Relaxed point defects in ScYGe2 (Amm2)

Each is one defect in a periodic cell, named by the atoms that it adds and removes. Nearby atoms may have rearranged, and its site needn't be the most stable one. Unless it was free, the lattice is the bulk crystal's, which may come from another functional.

One Y vacancy (Ge24Sc12Y11), relaxed in r2SCAN+rVV10:
47
Lattice="0 0 -10.3938 -7.7043 6.2299 5.1969 7.7043 6.2299 -5.1969" pbc="T T T"
Ge 3.863 6.23 -11.317
Ge 1.926 2.08 -9.527
Ge 1.926 6.23 -9.513
Ge 5.804 6.23 -9.498
Ge 1.926 10.38 -9.527
Sc 0.003 4.162 -8.996
Sc 3.849 4.162 -8.996
Sc 0.003 8.298 -8.996
Sc 3.849 8.298 -8.996
Y -1.939 2.092 -6.66
Y 1.926 2.077 -6.671
Y -1.94 6.23 -6.658
Y 1.926 6.23 -6.657
Y 5.792 6.23 -6.658
Y -1.939 10.368 -6.66
Y 1.926 10.383 -6.671
Ge -3.933 4.25 -6.074
Ge -0.007 4.157 -6.11
Ge 3.86 4.157 -6.11
Ge -3.933 8.21 -6.074
Ge -0.007 8.303 -6.11
Ge 3.86 8.303 -6.11
Ge -1.941 4.135 -4.323
Ge 1.926 4.149 -4.301
Ge -1.941 8.324 -4.323
Ge 1.926 8.311 -4.301
Sc -7.683 6.23 -3.85
Sc -3.873 6.23 -3.85
Sc 0.008 2.073 -3.795
Sc -0.009 6.23 -3.792
Sc 3.861 6.23 -3.792
Sc 0.008 10.387 -3.795
Y -1.913 4.138 -1.463
Y 1.926 4.173 -1.463
Y -1.913 8.322 -1.463
Y 1.926 8.287 -1.463
Ge 0.081 1.98 -0.877
Ge -7.696 6.23 -0.89
Ge -3.861 6.23 -0.89
Ge -0.011 6.23 -0.923
Ge 0.081 10.48 -0.877
Ge -1.911 2.095 0.874
Ge -1.952 6.23 0.896
Ge -1.911 10.365 0.874
Ge -5.778 6.23 0.966
Sc -3.86 4.157 1.402
Sc -3.86 8.303 1.402

One Sc vacancy (Ge24Sc11Y12), relaxed in r2SCAN+rVV10:
47
Lattice="0 0 -10.3938 -7.7043 6.2299 5.1969 7.7043 6.2299 -5.1969" pbc="T T T"
Ge 3.891 6.23 -11.325
Ge 1.914 2.073 -9.548
Ge 1.947 6.23 -9.496
Ge 5.779 6.23 -9.456
Ge 1.914 10.387 -9.548
Sc 0 4.203 -9.001
Sc 3.871 4.161 -8.997
Sc 0 8.256 -9.001
Sc 3.871 8.299 -8.997
Y -1.895 2.06 -6.685
Y 1.895 2.06 -6.685
Y -1.941 6.23 -6.664
Y 1.941 6.23 -6.664
Y -1.895 10.4 -6.685
Y 1.895 10.4 -6.685
Y 5.795 6.23 -6.58
Ge -3.846 4.127 -6.104
Ge 3.846 4.127 -6.104
Ge 0 4.153 -6.126
Ge -3.846 8.333 -6.104
Ge 0 8.307 -6.126
Ge 3.846 8.333 -6.104
Ge 0 0 -5.938
Ge -1.925 4.148 -4.32
Ge 1.925 4.148 -4.32
Ge -1.925 8.312 -4.32
Ge 1.925 8.312 -4.32
Sc 0 2.092 -3.762
Sc -3.836 6.23 -3.805
Sc 0 6.23 -3.807
Sc 3.836 6.23 -3.805
Sc 0 10.368 -3.762
Y -1.933 4.173 -1.469
Y 1.933 4.173 -1.469
Y -1.933 8.286 -1.469
Y 1.933 8.286 -1.469
Ge 0 2.111 -0.885
Ge -3.891 6.23 -0.931
Ge 0 6.23 -0.891
Ge 0 10.349 -0.885
Ge -1.914 2.073 0.846
Ge -1.914 10.387 0.846
Ge -5.779 6.23 0.937
Ge -1.947 6.23 0.898
Sc -3.871 4.161 1.396
Sc -3.871 8.299 1.396
Y -5.795 6.23 3.813

One Ge vacancy (Ge23Sc12Y12, net moment 0.9 μB), relaxed in r2SCAN+rVV10:
47
Lattice="0 0 -10.3938 -7.7043 6.2299 5.1969 7.7043 6.2299 -5.1969" pbc="T T T"
Ge 3.839 6.23 -11.272
Ge 5.829 6.23 -9.566
Ge 1.941 2.074 -9.516
Ge 1.892 6.23 -9.488
Ge 1.941 10.386 -9.516
Sc 0 0 -9.127
Sc 0 4.135 -8.987
Sc 3.852 4.179 -8.985
Sc 0 8.325 -8.987
Sc 3.852 8.281 -8.985
Y -1.892 1.992 -6.66
Y 1.892 1.992 -6.66
Y 5.738 6.23 -6.689
Y -1.892 10.468 -6.66
Y 1.892 10.468 -6.66
Y -1.897 6.23 -6.642
Y 1.897 6.23 -6.642
Ge -3.816 4.129 -6.115
Ge 0 4.089 -6.09
Ge 3.816 4.129 -6.115
Ge -3.816 8.331 -6.115
Ge 3.816 8.331 -6.115
Ge 0 8.371 -6.09
Ge -1.928 4.14 -4.31
Ge 1.928 4.14 -4.31
Ge -1.928 8.32 -4.31
Ge 1.928 8.32 -4.31
Sc 0 2.051 -3.774
Sc -3.842 6.23 -3.792
Sc 0 6.23 -3.788
Sc 3.842 6.23 -3.792
Sc 0 10.409 -3.774
Y -1.937 4.152 -1.463
Y 1.937 4.152 -1.463
Y -1.937 8.307 -1.463
Y 1.937 8.307 -1.463
Ge 0 2.069 -0.925
Ge -3.839 6.23 -0.878
Ge 0 6.23 -0.904
Ge 0 10.39 -0.925
Ge -5.829 6.23 0.828
Ge -1.941 2.074 0.878
Ge -1.892 6.23 0.906
Ge -1.941 10.386 0.878
Sc -3.852 4.179 1.409
Sc -3.852 8.281 1.409
Y -5.738 6.23 3.704
